Relaxed structures: P4/mbm Ta3B2(111) on R3m InSe(0001)

2 cells of Ta3B2(111) on 7 of InSe(0001), with [01-1] along [10-10]; the film is strained by +3.8% and −0.8% in the plane and −0.4% along its normal. The learned potential PET-MAD placed the film on the substrate, for up to three pairs of terminations. DFT then relaxed up to 6 Å on each side of the interface, with the rest of the substrate held and the rest of the film rigid, and the same atoms of each slab alone.

The interface (40 B, 42 In, 42 Se and 60 Ta atoms), relaxed in r2SCAN+rVV10:
184
Lattice="0 6.9663 0 -14.077 -3.4832 0 0 0 50.4" pbc="T T F"
Se -14.072 -3.477 7.06
Se -12.061 0.006 7.06
Se -8.039 0.006 7.06
Se -4.017 0.006 7.06
Se -10.05 3.489 7.06
Se -6.028 3.489 7.06
Se -2.006 3.489 7.06
In -14.072 -1.155 8.334
In -10.05 -1.155 8.334
In -6.028 -1.155 8.334
In -12.061 2.328 8.334
In -8.039 2.328 8.334
In -4.017 2.328 8.334
In -2.006 5.812 8.334
In -10.055 -1.161 11.129
In -6.033 -1.161 11.129
In -12.066 2.322 11.129
In -8.044 2.322 11.129
In -4.022 2.322 11.129
In 0 2.322 11.129
In -2.011 5.805 11.129
Se -12.066 0 12.399
Se -8.044 0 12.399
Se -4.022 0 12.399
Se 0 0 12.399
Se -10.055 3.483 12.399
Se -6.033 3.483 12.399
Se -2.011 3.483 12.399
Se -10.055 -1.161 15.504
Se -6.033 -1.161 15.504
Se -12.066 2.322 15.504
Se -8.044 2.322 15.504
Se -4.022 2.322 15.504
Se 0 2.322 15.504
Se -2.011 5.805 15.504
In -12.066 -2.322 16.773
In -10.055 1.161 16.773
In -6.033 1.161 16.773
In -2.011 1.161 16.773
In -8.044 4.644 16.773
In -4.022 4.644 16.773
In 0 4.644 16.773
In -12.066 -2.322 19.561
In -10.055 1.161 19.561
In -6.033 1.161 19.561
In -2.011 1.161 19.561
In -8.044 4.644 19.561
In -4.022 4.644 19.561
In 0 4.644 19.561
Se -10.055 -1.161 20.832
Se -6.033 -1.161 20.832
Se -12.066 2.322 20.832
Se -8.044 2.322 20.832
Se -4.022 2.322 20.832
Se 0 2.322 20.832
Se -2.011 5.805 20.832
Se -12.066 -2.322 23.936
Se -10.055 1.161 23.936
Se -6.033 1.161 23.936
Se -2.011 1.161 23.936
Se -8.044 4.644 23.936
Se -4.022 4.644 23.936
Se 0 4.644 23.936
In -10.052 3.445 25.137
In -6.025 3.502 25.128
In -8.049 0.01 25.241
In -2.002 3.476 25.154
In -11.989 -0.008 25.312
In -3.986 -0.006 25.315
In -14.034 3.453 25.322
In -13.395 1.437 27.432
In -5.658 0.169 27.674
In -10.372 4.298 27.777
In -6.441 3.104 27.9
In -9.085 0.408 27.954
In -1.861 3.126 28.034
Se -8.011 -1.92 29.098
In -12.002 -0.836 29.208
Se -3.379 0.189 29.606
Se -0.341 1.187 29.646
Se -11.263 2.385 29.629
Se -4.396 3.926 29.633
Se -7.394 2.003 30.341
Se -0.754 4.741 30.351
Ta -2.502 2.5 30.898
Ta -9.595 0.783 31.019
B -11.044 -1.095 31.337
B -4.216 0.67 31.349
Ta -8.713 -1.719 31.674
Ta -1.65 0 31.705
Ta -12.372 0.988 31.713
Ta -5.308 2.745 31.799
Ta -13.438 -1.619 31.92
Ta -6.505 0.118 31.94
Ta -11.062 3.569 31.918
Ta -4.085 5.313 31.86
B -6.335 4.818 32.615
B -13.323 3.101 32.662
Ta -7.981 2.827 32.845
Ta -0.917 4.556 32.899
B -8.642 0.425 33.14
B -10.169 1.632 33.119
B -1.554 2.187 33.066
B -3.13 3.379 33.066
Ta -3.741 1.034 33.543
Ta -10.806 -0.698 33.581
B -12.406 -2.688 33.775
B -5.378 -0.965 33.755
Ta -0.693 0.317 34.445
Ta -6.508 1.134 34.445
Ta -12.292 1.945 34.449
Ta -2.98 5.482 34.438
Ta -7.737 -1.433 34.455
Ta -13.541 -0.604 34.47
Ta -10.014 3.744 34.466
Ta -5.251 3.684 34.451
B -7.615 3.225 35.205
B -0.575 4.974 35.217
Ta -9.233 1.245 35.374
Ta -2.198 2.984 35.358
B -2.85 0.641 35.748
B -9.887 -1.099 35.771
B -11.414 0.054 35.773
B -4.38 1.791 35.765
Ta -5.034 -0.549 36.148
Ta -12.075 -2.287 36.16
B -13.692 2.701 36.333
B -6.654 4.441 36.331
Ta -7.773 -0.44 37.061
Ta -13.564 0.374 37.065
Ta -0.735 1.302 37.061
Ta -6.526 2.116 37.065
Ta -11.289 2.172 37.06
Ta -4.251 3.914 37.06
Ta -9.015 3.972 37.058
Ta -1.977 5.714 37.058
B -8.883 1.656 37.799
B -1.844 3.398 37.799
Ta -10.498 -0.329 37.99
Ta -3.459 1.413 37.99
B -11.168 -2.67 38.363
B -12.682 -1.524 38.37
B -4.13 -0.928 38.363
B -5.644 0.218 38.37
Ta -13.354 3.099 38.741
Ta -6.316 4.841 38.741
B -7.94 2.849 38.905
B -0.902 4.59 38.905
Ta -9.055 -2.016 39.689
Ta -2.016 -0.275 39.689
Ta -7.802 0.538 39.685
Ta -12.56 0.589 39.684
Ta -5.522 2.331 39.684
Ta -0.763 2.28 39.685
Ta -10.294 2.396 39.683
Ta -3.256 4.138 39.683
B -10.17 0.067 40.422
B -3.132 1.809 40.422
Ta -11.779 -1.919 40.56
Ta -4.741 -0.177 40.56
B -13.95 -3.069 40.983
B -6.912 -1.328 40.983
B -12.418 2.718 40.968
B -5.379 4.46 40.968
Ta -7.621 3.224 41.221
Ta -0.583 4.965 41.221
B -9.262 1.228 41.556
B -2.224 2.97 41.556
Ta -9.057 -1.095 42.299
Ta -2.018 0.647 42.299
Ta -11.636 0.814 42.287
Ta -4.597 2.556 42.287
Ta -13.883 -0.899 42.421
Ta -6.844 0.842 42.421
Ta -10.218 3.353 42.446
Ta -3.179 5.094 42.446
B -11.519 -1.614 42.847
B -4.481 0.128 42.847
Ta -13.05 3.464 43.06
Ta -6.011 5.206 43.06
B -13.674 1.311 43.321
B -6.636 3.053 43.321
B -7.992 4.06 43.344
B -0.954 5.801 43.344

The strained slab of P4/mbm Ta3B2(111) alone (40 B and 60 Ta atoms), relaxed in r2SCAN+rVV10:
100
Lattice="0 6.9663 0 -14.077 -3.4832 0 0 0 25.6" pbc="T T F"
Ta -9.614 0.674 6.678
Ta -2.575 2.415 6.678
B -11.07 -1.151 6.834
B -4.032 0.591 6.834
Ta -8.689 -1.721 7.369
Ta -1.65 0.02 7.369
Ta -12.245 0.919 7.378
Ta -5.207 2.66 7.378
Ta -13.415 -1.645 7.506
Ta -6.376 0.097 7.506
Ta -10.992 3.495 7.517
Ta -3.954 5.237 7.517
B -13.317 3.018 8.14
B -6.279 4.76 8.14
Ta -7.913 2.763 8.401
Ta -0.874 4.504 8.401
B -8.585 0.386 8.716
B -10.123 1.558 8.73
B -1.547 2.127 8.716
B -3.085 3.3 8.73
Ta -10.767 -0.775 9.175
Ta -3.729 0.967 9.175
B -12.365 -2.746 9.322
B -5.327 -1.004 9.322
Ta -7.691 -1.486 10.026
Ta -13.502 -0.664 10.032
Ta -0.653 0.255 10.026
Ta -6.464 1.077 10.032
Ta -12.262 1.891 10.033
Ta -5.224 3.632 10.033
Ta -9.972 3.681 10.035
Ta -2.933 5.423 10.035
B -7.569 3.173 10.779
B -0.53 4.915 10.779
Ta -9.189 1.186 10.961
Ta -2.151 2.927 10.961
B -9.846 -1.154 11.352
B -11.378 -0.002 11.359
B -2.808 0.588 11.352
B -4.339 1.739 11.359
Ta -12.036 -2.349 11.731
Ta -4.998 -0.607 11.731
B -13.65 2.639 11.912
B -6.612 4.381 11.912
Ta -7.733 -0.497 12.642
Ta -13.524 0.317 12.646
Ta -0.695 1.244 12.642
Ta -11.249 2.114 12.641
Ta -6.486 2.058 12.646
Ta -8.976 3.915 12.639
Ta -4.211 3.856 12.641
Ta -1.937 5.656 12.639
B -8.843 1.598 13.38
B -1.804 3.34 13.38
Ta -10.458 -0.386 13.571
Ta -3.419 1.355 13.571
B -11.128 -2.728 13.944
B -4.09 -0.986 13.944
B -12.643 -1.581 13.951
B -5.604 0.16 13.951
Ta -13.314 3.041 14.322
Ta -6.276 4.783 14.322
B -7.9 2.791 14.486
B -0.862 4.532 14.486
Ta -9.015 -2.074 15.27
Ta -1.976 -0.332 15.27
Ta -12.52 0.531 15.265
Ta -7.761 0.48 15.266
Ta -0.723 2.222 15.266
Ta -10.254 2.339 15.264
Ta -5.482 2.273 15.265
Ta -3.216 4.08 15.264
B -10.13 0.01 16.003
B -3.092 1.751 16.003
Ta -11.739 -1.976 16.141
Ta -4.701 -0.235 16.141
B -12.378 2.66 16.549
B -5.339 4.402 16.549
B -13.91 -3.127 16.564
B -6.872 -1.385 16.564
Ta -7.581 3.166 16.802
Ta -0.543 4.908 16.802
B -9.222 1.17 17.137
B -2.184 2.912 17.137
Ta -9.017 -1.152 17.88
Ta -1.978 0.589 17.88
Ta -11.596 0.757 17.868
Ta -4.557 2.498 17.868
Ta -13.843 -0.957 18.002
Ta -6.804 0.784 18.002
Ta -10.178 3.295 18.027
Ta -3.139 5.037 18.027
B -11.479 -1.672 18.428
B -4.441 0.07 18.428
Ta -13.009 3.406 18.641
Ta -5.971 5.148 18.641
B -13.634 1.254 18.902
B -6.596 2.995 18.902
B -7.952 4.002 18.925
B -0.913 5.744 18.925

The interface (40 B, 42 In, 42 Se and 60 Ta atoms), relaxed in r2SCAN+rVV10:
184
Lattice="0 6.9663 0 -14.077 -3.4832 0 0 0 50.4" pbc="T T F"
Se -14.072 -3.477 6.997
Se -12.061 0.006 6.997
Se -8.039 0.006 6.997
Se -4.017 0.006 6.997
Se -10.05 3.489 6.997
Se -6.028 3.489 6.997
Se -2.006 3.489 6.997
In -14.072 -1.155 8.271
In -10.05 -1.155 8.271
In -6.028 -1.155 8.271
In -12.061 2.328 8.271
In -8.039 2.328 8.271
In -4.017 2.328 8.271
In -2.006 5.812 8.271
In -10.055 -1.161 11.066
In -6.033 -1.161 11.066
In -12.066 2.322 11.066
In -8.044 2.322 11.066
In -4.022 2.322 11.066
In 0 2.322 11.066
In -2.011 5.805 11.066
Se -12.066 0 12.337
Se -8.044 0 12.337
Se -4.022 0 12.337
Se 0 0 12.337
Se -10.055 3.483 12.337
Se -6.033 3.483 12.337
Se -2.011 3.483 12.337
Se -10.055 -1.161 15.441
Se -6.033 -1.161 15.441
Se -12.066 2.322 15.441
Se -8.044 2.322 15.441
Se -4.022 2.322 15.441
Se 0 2.322 15.441
Se -2.011 5.805 15.441
In -12.066 -2.322 16.711
In -10.055 1.161 16.711
In -6.033 1.161 16.711
In -2.011 1.161 16.711
In -8.044 4.644 16.711
In -4.022 4.644 16.711
In 0 4.644 16.711
In -12.066 -2.322 19.498
In -10.055 1.161 19.498
In -6.033 1.161 19.498
In -2.011 1.161 19.498
In -8.044 4.644 19.498
In -4.022 4.644 19.498
In 0 4.644 19.498
Se -10.055 -1.161 20.769
Se -6.033 -1.161 20.769
Se -12.066 2.322 20.769
Se -8.044 2.322 20.769
Se -4.022 2.322 20.769
Se 0 2.322 20.769
Se -2.011 5.805 20.769
Se -12.066 -2.322 23.873
Se -10.055 1.161 23.873
Se -6.033 1.161 23.873
Se -2.011 1.161 23.873
Se -8.044 4.644 23.873
Se -4.022 4.644 23.873
Se 0 4.644 23.873
In -12.057 0 25.036
In -8.017 -0.041 25.123
In -4.005 0.005 25.102
In -6.092 3.453 25.147
In -2.015 3.488 25.084
In -10.043 3.537 25.16
In -0.025 0.005 25.382
In -11.894 -0.308 27.846
In -4.593 -0.241 27.843
In -8.589 0.544 27.836
In -5.572 3.939 27.848
In -9.376 3.265 27.883
In -2.496 3.76 27.86
In -0.353 6.847 28.664
Se -11.676 -2.82 28.818
Se -7.741 -1.914 29.184
Se -6.293 1.541 29.233
Se -3.061 1.558 29.24
Se -0.098 3.622 29.275
Se -10.524 0.435 30.082
Se -3.325 5.41 30.065
B -0.165 0.127 31.017
B -7.284 1.824 31.022
Ta -4.781 2.223 31.321
Ta -8.343 -0.354 31.404
Ta -11.845 4.031 31.403
Ta -1.136 4.942 31.42
Ta -2.438 0.519 31.566
Ta -9.534 2.27 31.618
Ta -0.024 2.33 31.582
Ta -7.14 4.074 31.58
B -2.309 2.819 32.256
B -9.418 4.55 32.258
Ta -10.998 -0.493 32.518
Ta -3.957 4.722 32.482
B -6.148 -0.996 32.741
B -4.643 0.157 32.753
B -13.178 0.755 32.807
B -11.698 1.911 32.808
Ta -6.802 1.331 33.207
Ta -13.853 3.086 33.231
B -1.397 1.593 33.409
B -8.428 3.33 33.42
Ta -13.06 -1.376 34.131
Ta -8.286 -1.313 34.102
Ta -2.517 -0.524 34.108
Ta -9.555 1.225 34.11
Ta -3.745 2.039 34.081
Ta -10.788 3.79 34.119
Ta -6.026 3.843 34.109
Ta -1.251 3.905 34.11
B -3.62 4.356 34.846
B -10.657 -0.863 34.864
Ta -5.246 -0.62 35.02
Ta -12.287 1.125 35.042
B -7.422 0.57 35.425
B -5.893 1.716 35.41
B -12.938 3.461 35.43
B -0.388 5.801 35.434
Ta -1.052 1.172 35.809
Ta -8.082 2.915 35.809
B -9.697 -2.076 35.991
B -2.664 3.148 35.981
Ta -12.064 -1.609 36.716
Ta -7.299 -1.55 36.718
Ta -9.575 0.247 36.723
Ta -3.783 1.061 36.719
Ta -10.822 2.803 36.719
Ta -5.026 3.616 36.716
Ta -0.261 3.675 36.718
Ta -2.536 5.472 36.723
B -4.893 -1.034 37.457
B -11.932 0.707 37.457
Ta -6.508 0.951 37.648
Ta -13.547 2.692 37.648
B -1.654 0.404 38.028
B -0.14 1.55 38.021
B -8.693 2.145 38.028
B -7.178 3.292 38.021
Ta -2.331 2.754 38.396
Ta -9.37 4.495 38.396
B -10.986 -0.492 38.563
B -3.948 4.733 38.563
Ta -13.339 -0.031 39.331
Ta -8.563 0.034 39.35
Ta -3.81 0.082 39.329
Ta -10.849 1.824 39.329
Ta -6.3 5.194 39.331
Ta -1.525 5.259 39.35
Ta -12.105 -2.595 39.352
Ta -5.067 2.63 39.352
B -6.175 0.545 40.099
B -13.214 2.286 40.099
Ta -0.754 0.802 40.223
Ta -7.792 2.544 40.223
B -8.446 -2.08 40.628
B -2.944 1.978 40.635
B -1.407 3.145 40.628
B -9.983 3.72 40.635
Ta -10.664 -0.866 40.889
Ta -3.626 4.359 40.889
B -5.216 -0.676 41.223
B -12.254 1.066 41.223
Ta -13.364 -1.046 42.031
Ta -7.591 -0.205 41.996
Ta -2.77 -0.143 42.011
Ta -9.808 1.598 42.011
Ta -5.068 1.664 41.993
Ta -12.107 3.405 41.993
Ta -6.325 4.179 42.031
Ta -0.552 5.02 41.996
B -0.493 0.463 42.532
B -7.532 2.204 42.532
Ta -2.101 2.472 42.75
Ta -9.139 4.213 42.75
B -11.202 -1.582 43.06
B -9.836 -0.537 43.056
B -4.163 3.643 43.06
B -2.797 4.688 43.056
Ta -4.787 -1.131 43.435
Ta -11.825 0.61 43.435

The strained slab of P4/mbm Ta3B2(111) alone (40 B and 60 Ta atoms), relaxed in r2SCAN+rVV10:
100
Lattice="0 6.9663 0 -14.077 -3.4832 0 0 0 25.6" pbc="T T F"
B -0.213 0.155 6.555
B -7.252 1.896 6.554
Ta -8.266 -0.246 7.048
Ta -1.228 4.978 7.048
Ta -4.867 2.275 7.051
Ta -11.905 4.016 7.051
Ta -2.419 0.522 7.215
Ta -9.458 2.264 7.215
Ta -0.059 2.328 7.21
Ta -7.098 4.07 7.211
B -2.38 2.856 7.736
B -9.418 4.598 7.736
Ta -11.003 -0.43 8.093
Ta -3.965 4.795 8.093
B -6.154 -0.954 8.375
B -4.654 0.171 8.355
B -13.193 0.788 8.375
B -11.693 1.912 8.355
Ta -6.827 1.371 8.816
Ta -13.865 3.113 8.816
B -1.403 1.617 9.006
B -8.441 3.359 9.006
Ta -13.069 -1.345 9.696
Ta -8.319 -1.284 9.683
Ta -2.526 -0.486 9.701
Ta -9.564 1.256 9.701
Ta -3.767 2.082 9.675
Ta -10.806 3.823 9.675
Ta -6.03 3.88 9.696
Ta -1.28 3.94 9.683
B -10.669 -0.837 10.438
B -3.631 4.388 10.438
Ta -5.263 -0.578 10.632
Ta -12.302 1.163 10.632
B -7.435 0.599 11.023
B -5.906 1.747 11.013
B -12.945 3.489 11.013
B -0.397 5.823 11.023
Ta -1.061 1.206 11.398
Ta -8.1 2.948 11.398
B -9.715 -2.04 11.574
B -2.677 3.185 11.574
Ta -12.076 -1.577 12.303
Ta -7.312 -1.518 12.305
Ta -9.587 0.28 12.31
Ta -3.795 1.094 12.306
Ta -10.834 2.835 12.306
Ta -5.038 3.648 12.303
Ta -0.273 3.707 12.305
Ta -2.548 5.505 12.31
B -4.905 -1.002 13.044
B -11.944 0.74 13.044
Ta -6.52 0.983 13.235
Ta -13.559 2.725 13.235
B -1.666 0.436 13.615
B -0.152 1.582 13.608
B -8.705 2.178 13.615
B -7.191 3.324 13.608
Ta -2.343 2.786 13.983
Ta -9.382 4.528 13.983
B -10.998 -0.459 14.149
B -3.96 4.766 14.149
Ta -12.117 -2.562 14.939
Ta -13.351 0.001 14.918
Ta -8.575 0.066 14.937
Ta -3.822 0.114 14.916
Ta -10.861 1.856 14.916
Ta -5.079 2.663 14.939
Ta -6.312 5.226 14.918
Ta -1.537 5.291 14.937
B -6.187 0.577 15.686
B -13.226 2.319 15.686
Ta -0.766 0.835 15.81
Ta -7.804 2.576 15.81
B -8.458 -2.047 16.215
B -2.956 2.01 16.222
B -1.42 3.177 16.215
B -9.995 3.752 16.222
Ta -10.676 -0.834 16.476
Ta -3.638 4.391 16.476
B -5.228 -0.643 16.81
B -12.266 1.098 16.81
Ta -13.376 -1.013 17.618
Ta -7.603 -0.172 17.583
Ta -2.782 -0.111 17.598
Ta -9.82 1.631 17.598
Ta -5.08 1.696 17.58
Ta -12.119 3.438 17.58
Ta -6.337 4.212 17.618
Ta -0.565 5.053 17.583
B -0.505 0.495 18.119
B -7.544 2.237 18.119
Ta -2.113 2.504 18.337
Ta -9.151 4.246 18.337
B -11.214 -1.55 18.647
B -9.848 -0.504 18.643
B -4.175 3.675 18.647
B -2.809 4.72 18.643
Ta -4.799 -1.099 19.021
Ta -11.838 0.643 19.021

The interface (40 B, 42 In, 42 Se and 60 Ta atoms), relaxed in r2SCAN+rVV10:
184
Lattice="0 6.9663 0 -14.077 -3.4832 0 0 0 50.4" pbc="T T F"
Se -14.072 -3.477 7.071
Se -12.061 0.006 7.071
Se -8.039 0.006 7.071
Se -4.017 0.006 7.071
Se -10.05 3.489 7.071
Se -6.028 3.489 7.071
Se -2.006 3.489 7.071
In -14.072 -1.155 8.344
In -10.05 -1.155 8.344
In -6.028 -1.155 8.344
In -12.061 2.328 8.344
In -8.039 2.328 8.344
In -4.017 2.328 8.344
In -2.006 5.812 8.344
In -10.055 -1.161 11.139
In -6.033 -1.161 11.139
In -12.066 2.322 11.139
In -8.044 2.322 11.139
In -4.022 2.322 11.139
In 0 2.322 11.139
In -2.011 5.805 11.139
Se -12.066 0 12.41
Se -8.044 0 12.41
Se -4.022 0 12.41
Se 0 0 12.41
Se -10.055 3.483 12.41
Se -6.033 3.483 12.41
Se -2.011 3.483 12.41
Se -10.055 -1.161 15.514
Se -6.033 -1.161 15.514
Se -12.066 2.322 15.514
Se -8.044 2.322 15.514
Se -4.022 2.322 15.514
Se 0 2.322 15.514
Se -2.011 5.805 15.514
In -12.066 -2.322 16.784
In -10.055 1.161 16.784
In -6.033 1.161 16.784
In -2.011 1.161 16.784
In -8.044 4.644 16.784
In -4.022 4.644 16.784
In 0 4.644 16.784
In -12.066 -2.322 19.572
In -10.055 1.161 19.572
In -6.033 1.161 19.572
In -2.011 1.161 19.572
In -8.044 4.644 19.572
In -4.022 4.644 19.572
In 0 4.644 19.572
Se -10.055 -1.161 20.842
Se -6.033 -1.161 20.842
Se -12.066 2.322 20.842
Se -8.044 2.322 20.842
Se -4.022 2.322 20.842
Se 0 2.322 20.842
Se -2.011 5.805 20.842
Se -12.066 -2.322 23.947
Se -10.055 1.161 23.947
Se -6.033 1.161 23.947
Se -2.011 1.161 23.947
Se -8.044 4.644 23.947
Se -4.022 4.644 23.947
Se 0 4.644 23.947
In -8.069 -0.006 25.118
In -4.016 -0.005 25.084
In -14.058 -3.47 25.249
In -10.1 3.462 25.19
In -6.008 3.503 25.205
In -1.999 3.49 25.21
In -12.039 -0.045 25.454
In -3.802 -0.161 27.796
In -8.136 -0.096 27.91
In -6.556 3.646 27.924
In -9.536 3.995 27.892
In -2.296 3.164 28.089
In -13.61 3.352 28.061
In -12.066 0.907 28.42
Se -5.884 1.155 28.754
Se -1.869 0.736 29.294
Se -4.374 4.623 29.257
Se -11.777 -2.162 29.411
Se -9.358 1.697 29.521
Se -0.597 4.243 29.89
Se -8.028 -1.638 30.193
B -10.64 0.785 31.004
B -4.966 3.527 31.12
B -12.077 1.774 31.152
B -3.612 2.449 31.201
Ta -12.64 -0.406 31.301
Ta -5.579 1.369 31.338
B -7.081 -0.539 31.632
B -0.141 1.091 31.694
Ta -8.436 1.441 32.047
Ta -11.862 3.952 32.002
Ta -2.554 0.642 32.103
Ta -1.417 3.147 32.103
Ta -4.757 5.702 32.076
Ta -9.622 -1.121 32.21
Ta -7.045 3.933 32.224
Ta -0.042 5.714 32.168
B -9.458 3.526 32.938
B -2.394 5.278 32.948
Ta -11.05 1.557 33.192
Ta -4.012 3.321 33.251
B -11.748 -0.841 33.446
B -13.293 0.33 33.485
B -4.702 0.884 33.482
B -6.243 2.064 33.503
Ta -13.91 -1.988 33.918
Ta -6.882 -0.265 33.886
B -8.501 4.729 34.042
B -1.454 6.471 34.041
Ta -9.607 -0.152 34.787
Ta -2.565 1.586 34.79
Ta -8.374 2.403 34.785
Ta -13.134 2.467 34.786
Ta -6.101 4.205 34.81
Ta -1.327 4.151 34.797
Ta -10.853 4.26 34.781
Ta -3.808 6.016 34.783
B -10.722 1.948 35.555
B -3.679 3.688 35.574
Ta -12.338 -0.03 35.71
Ta -5.298 1.7 35.72
B -12.994 -2.379 36.097
B -5.961 -0.632 36.102
B -7.488 0.514 36.106
B -0.454 2.259 36.106
Ta -8.152 -1.828 36.475
Ta -1.113 -0.087 36.475
B -9.769 3.152 36.667
B -2.731 4.894 36.667
Ta -10.882 -1.718 37.402
Ta -3.843 0.023 37.402
Ta -9.634 0.837 37.407
Ta -7.359 2.635 37.402
Ta -2.596 2.579 37.407
Ta -12.124 2.694 37.399
Ta -5.085 4.435 37.399
Ta -0.321 4.376 37.402
B -11.991 0.377 38.14
B -4.953 2.119 38.14
Ta -13.608 -1.61 38.323
Ta -6.57 0.132 38.323
B -8.764 -1.065 38.701
B -1.726 0.676 38.701
B -7.237 4.75 38.694
B -0.198 6.492 38.694
Ta -9.427 3.559 39.08
Ta -2.388 5.301 39.08
B -11.04 1.575 39.279
B -4.001 3.316 39.279
Ta -10.916 -0.741 40.024
Ta -3.877 1 40.024
Ta -13.401 1.112 40.012
Ta -8.645 1.054 40.027
Ta -1.606 2.795 40.027
Ta -6.363 2.853 40.012
Ta -12.159 3.663 40.03
Ta -5.12 5.405 40.03
B -13.278 -1.212 40.73
B -6.24 0.529 40.73
Ta -7.855 -1.454 40.878
Ta -0.816 0.288 40.878
B -8.488 3.184 41.313
B -10.028 4.358 41.332
B -1.45 4.925 41.313
B -2.989 6.1 41.332
Ta -10.69 1.993 41.662
Ta -3.652 3.734 41.662
B -12.34 -0.024 41.908
B -5.302 1.718 41.908
Ta -7.633 1.241 42.546
Ta -0.595 2.983 42.546
Ta -12.23 -2.333 42.563
Ta -5.191 -0.592 42.563
Ta -9.947 -0.517 42.722
Ta -2.908 1.224 42.722
Ta -13.426 2.058 42.714
Ta -6.387 3.799 42.714
B -7.582 -1.111 43.217
B -0.544 0.63 43.217
Ta -9.043 4 43.365
Ta -2.004 5.741 43.365

The strained slab of P4/mbm Ta3B2(111) alone (40 B and 60 Ta atoms), relaxed in r2SCAN+rVV10:
100
Lattice="0 6.9663 0 -14.077 -3.4832 0 0 0 25.6" pbc="T T F"
B -10.705 0.675 6.651
B -12.062 1.684 6.664
B -3.667 2.416 6.651
B -5.024 3.426 6.664
Ta -12.676 -0.465 6.967
Ta -5.638 1.276 6.967
B -7.173 -0.62 7.149
B -0.135 1.121 7.148
Ta -8.469 1.373 7.621
Ta -1.43 3.114 7.622
Ta -11.847 3.904 7.627
Ta -4.808 5.645 7.627
Ta -9.625 -1.116 7.749
Ta -2.586 0.625 7.749
Ta -7.045 3.93 7.752
Ta -0.006 5.672 7.752
B -9.416 3.528 8.462
B -2.377 5.269 8.461
Ta -11.049 1.557 8.784
Ta -4.01 3.298 8.784
B -11.759 -0.867 9.046
B -4.721 0.875 9.046
B -13.289 0.302 9.061
B -6.25 2.043 9.061
Ta -13.938 -2.033 9.463
Ta -6.9 -0.291 9.463
B -8.501 4.7 9.599
B -1.462 6.442 9.599
Ta -9.621 -0.178 10.345
Ta -2.582 1.563 10.345
Ta -8.383 2.379 10.341
Ta -1.345 4.12 10.341
Ta -10.86 4.237 10.343
Ta -3.822 5.979 10.343
Ta -13.144 2.436 10.35
Ta -6.105 4.177 10.35
B -10.726 1.925 11.123
B -3.688 3.667 11.123
Ta -12.35 -0.064 11.282
Ta -5.312 1.678 11.282
B -13.013 -2.403 11.655
B -5.975 -0.661 11.655
B -7.5 0.486 11.662
B -0.462 2.228 11.662
Ta -8.165 -1.859 12.034
Ta -1.126 -0.117 12.034
B -9.782 3.122 12.226
B -2.744 4.863 12.226
Ta -10.894 -1.749 12.961
Ta -3.856 -0.007 12.961
Ta -9.647 0.806 12.965
Ta -2.609 2.548 12.965
Ta -7.372 2.604 12.96
Ta -12.137 2.663 12.958
Ta -0.334 4.346 12.96
Ta -5.098 4.405 12.958
B -12.004 0.347 13.699
B -4.966 2.088 13.699
Ta -13.621 -1.64 13.882
Ta -6.583 0.101 13.882
B -8.777 -1.096 14.259
B -1.739 0.646 14.259
B -7.249 4.72 14.253
B -0.211 6.461 14.253
Ta -9.44 3.529 14.639
Ta -2.401 5.27 14.639
B -11.053 1.544 14.837
B -4.014 3.286 14.837
Ta -10.928 -0.772 15.582
Ta -8.657 1.023 15.586
Ta -3.89 0.97 15.582
Ta -13.414 1.081 15.571
Ta -6.375 2.823 15.571
Ta -1.619 2.765 15.586
Ta -12.172 3.632 15.588
Ta -5.133 5.374 15.588
B -13.291 -1.243 16.288
B -6.253 0.499 16.288
Ta -7.868 -1.484 16.437
Ta -0.829 0.257 16.437
B -8.501 3.153 16.872
B -10.041 4.327 16.891
B -1.462 4.894 16.872
B -3.002 6.069 16.891
Ta -10.703 1.962 17.221
Ta -3.664 3.704 17.221
B -12.353 -0.054 17.467
B -5.315 1.687 17.467
Ta -12.243 -2.364 18.122
Ta -5.204 -0.622 18.122
Ta -7.646 1.211 18.105
Ta -0.608 2.952 18.105
Ta -9.96 -0.548 18.281
Ta -2.921 1.194 18.281
Ta -13.438 2.027 18.273
Ta -6.4 3.769 18.273
B -7.595 -1.142 18.775
B -0.557 0.6 18.775
Ta -9.055 3.969 18.924
Ta -2.017 5.711 18.924
